Relaxed point defects in MgV2O6 (Pbcn)

Each is one defect in a periodic cell, named by the atoms that it adds and removes. Nearby atoms may have rearranged, and its site needn't be the most stable one. Unless it was free, the lattice is the bulk crystal's, which may come from another functional.

One interstitial Co atom (CoMg8O48V16, net moment 3 μB), relaxed in r2SCAN with the lattice free:
73
Lattice="0.003 5.5713 4.8183 -0.0093 -5.5808 4.8291 13.6334 0.0004 14.4623" pbc="T T T"
O 1.159 0.675 2.882
Mg 0.061 -0.967 3.602
O 3.468 0.744 4.339
O 1.371 -3.376 5.042
O 1.36 2.214 5.031
O 1.15 -0.703 5.325
V 2.253 -1.784 5.965
Mg 0.011 0.929 6.048
V 4.613 0.999 5.992
V 2.242 3.782 6.013
O 3.386 -3.606 6.749
O 3.471 -0.802 6.74
O 3.383 1.995 6.738
O 1.413 -2.293 7.429
O 5.476 0.52 7.443
O 1.382 3.328 7.459
O 1.197 0.663 7.711
V 2.221 -3.845 8.416
Mg 0.224 -1.052 8.41
V 4.604 -1.058 8.413
V 2.253 1.742 8.42
O 3.37 -2.041 9.156
O 3.484 0.742 9.155
O 3.364 3.525 9.162
O 8.203 0.558 9.388
O 5.475 -0.595 9.859
O 5.676 -3.516 10.121
O 1.187 -0.702 10.148
O 5.686 2.055 10.142
Mg 6.786 -1.837 10.828
V 4.615 0.983 10.829
V 9.15 1.045 10.871
Mg 6.809 3.759 10.878
O 7.957 -3.492 11.553
O 3.476 -0.811 11.576
O 8.006 2.063 11.56
O 8.058 -0.591 11.821
O 5.474 0.504 12.29
O 5.651 -2.156 12.54
O 10.233 0.756 12.46
O 5.673 3.43 12.539
O 10.219 -1.926 12.581
V 4.614 -1.06 13.231
Mg 6.819 1.757 13.227
Mg 6.813 -3.856 13.264
V 8.785 -0.963 13.317
Co 11.331 -0.589 13.261
O 12.467 0.726 13.944
O 7.85 -2.146 13.997
O 7.933 3.468 13.952
O 8.139 0.552 14.208
O 5.462 -0.609 14.69
O 10.192 -0.661 14.818
O 10.277 -3.491 14.916
O 10.259 2.115 14.955
Mg 13.61 1.005 15.616
V 11.329 3.773 15.629
V 9.109 1.068 15.694
V 11.43 -1.733 15.82
O 12.545 -0.65 16.408
O 12.383 -3.315 16.522
O 8.166 -0.569 16.629
O 12.274 2.234 16.611
O 10.191 0.82 17.29
O 10.279 -1.984 17.372
V 11.501 -3.484 18.012
V 8.948 -0.976 18.122
V 11.441 1.82 18.072
O 12.499 0.769 18.806
O 12.246 3.549 18.886
O 12.368 -2.155 19.008
O 10.128 -0.719 19.753
O 12.45 -0.689 21.383
